Relaxed structures from a DFT study of these cases:
- the sublimation Ga2(OtBu)2(Me)2Cl2(s) → Ga2(OtBu)2(Me)2Cl2(g); molecular crystal, 2 formula units per primitive cell
- the sublimation 1/2 Ga2(OtBu)2(Me)2Cl2(s) → GaC5ClH12O(g); molecular crystal, 2 formula units per primitive cell
- solid Ga2(OtBu)2(Me)2Cl2; molecular crystal, 2 formula units per primitive cell
- gaseous Ga2(OtBu)2(Me)2Cl2; 2 formula units per primitive cell
- gaseous GaC5ClH12O, the monomer of Ga2(OtBu)2(Me)2Cl2; 2 formula units per primitive cell

They can include metastable forms, forms that only their symmetry keeps from distorting, and reference structures, such as a clean host or a free molecule. Many lattices were held, and may come from another functional.

The crystal (GaC5ClH12O), relaxed in rev-vdW-DF2 with the lattice free:
{"group": "P2_1/c", "cell": {"a": 7.046, "b": 15.11, "c": 9.801, "beta": 125.88}, "sites": [["C", "4e", 0.0777, 0.6458, 0.4196], ["C", "4e", 0.1532, 0.6636, 0.2003], ["C", "4e", 0.265, 0.6543, 0.3879], ["C", "4e", 0.4324, 0.731, 0.487], ["C", "4e", 0.4516, 0.0327, 0.6653], ["Cl", "4e", 0.0317, 0.093, 0.7434], ["Ga", "4e", 0.3703, 0.0335, 0.8238], ["H", "4e", 0.0321, 0.2058, 0.1249], ["H", "4e", 0.0347, 0.0881, 0.1482], ["H", "4e", 0.035, 0.6076, 0.129], ["H", "4e", 0.0486, 0.7248, 0.152], ["H", "4e", 0.1565, 0.6375, 0.5545], ["H", "4e", 0.2877, 0.6667, 0.1766], ["H", "4e", 0.3219, 0.5066, 0.0539], ["H", "4e", 0.3359, 0.7059, 0.9463], ["H", "4e", 0.3732, 0.5039, 0.775], ["H", "4e", 0.4288, 0.2334, 0.0326], ["H", "4e", 0.4519, 0.1006, 0.625], ["H", "4e", 0.483, 0.2235, 0.8767], ["O", "4e", 0.4069, 0.5732, 0.4462]]}

A free molecule (10 C, 2 Cl, 2 Ga, 24 H and 2 O atoms), relaxed in rev-vdW-DF2:
40
pbc="F F F"
H -3.098 1.447 1.093
H -3.435 2.987 0.269
H -1.959 2.808 1.267
H -2.193 0.652 -2.473
H -3.57 1.693 -2.008
H -3.246 0.192 -1.106
H -1.967 3.71 -1.723
H -0.648 2.653 -2.27
H -0.515 3.521 -0.704
H 3.098 -1.447 -1.093
H 3.435 -2.987 -0.269
H 1.959 -2.808 -1.267
H 2.193 -0.652 2.473
H 3.57 -1.693 2.008
H 3.246 -0.192 1.106
H 1.967 -3.71 1.723
H 0.648 -2.653 2.27
H 0.515 -3.521 0.704
H -2.325 -2.224 -0.308
H -3.321 -1.448 0.964
H -2.181 -2.745 1.401
H 2.325 2.224 0.308
H 3.321 1.448 -0.964
H 2.181 2.745 -1.401
Cl -0.553 0.208 3.039
Cl 0.553 -0.208 -3.039
O -0.794 0.937 -0.198
O 0.794 -0.937 0.198
C -2.632 2.294 0.565
C -2.772 1.039 -1.623
C -1.204 2.995 -1.382
C 2.632 -2.294 -0.565
C 2.772 -1.039 1.623
C 1.204 -2.995 1.382
C -1.867 1.818 -0.668
C 1.867 -1.818 0.668
C -2.339 -1.885 0.737
C 2.339 1.885 -0.737
Ga -0.927 -0.569 1.025
Ga 0.927 0.569 -1.025

A free molecule (5 C, 1 Cl, 1 Ga, 12 H and 1 O atoms), relaxed in rev-vdW-DF2:
20
pbc="F F F"
H -1.924 0.482 -3.253
H -0.762 1.718 -3.848
H -2.198 2.227 -2.924
H 0.251 -2.69 0.153
H 0.37 -2.437 1.919
H -1.187 -2.18 1.079
H 2.051 0.604 0.4
H 2.311 -0.785 1.485
H 2.13 -1.055 -0.269
H 0.191 -0.032 2.85
H 0.001 1.332 1.719
H -1.347 0.18 1.969
Cl 0.679 2.994 -0.597
O -0.403 -0.25 -0.488
Ga -0.427 1.295 -1.378
C -1.439 1.44 -3.029
C -0.096 -2.069 0.992
C 1.782 -0.447 0.58
C -0.253 0.275 1.89
C 0.268 -0.603 0.749
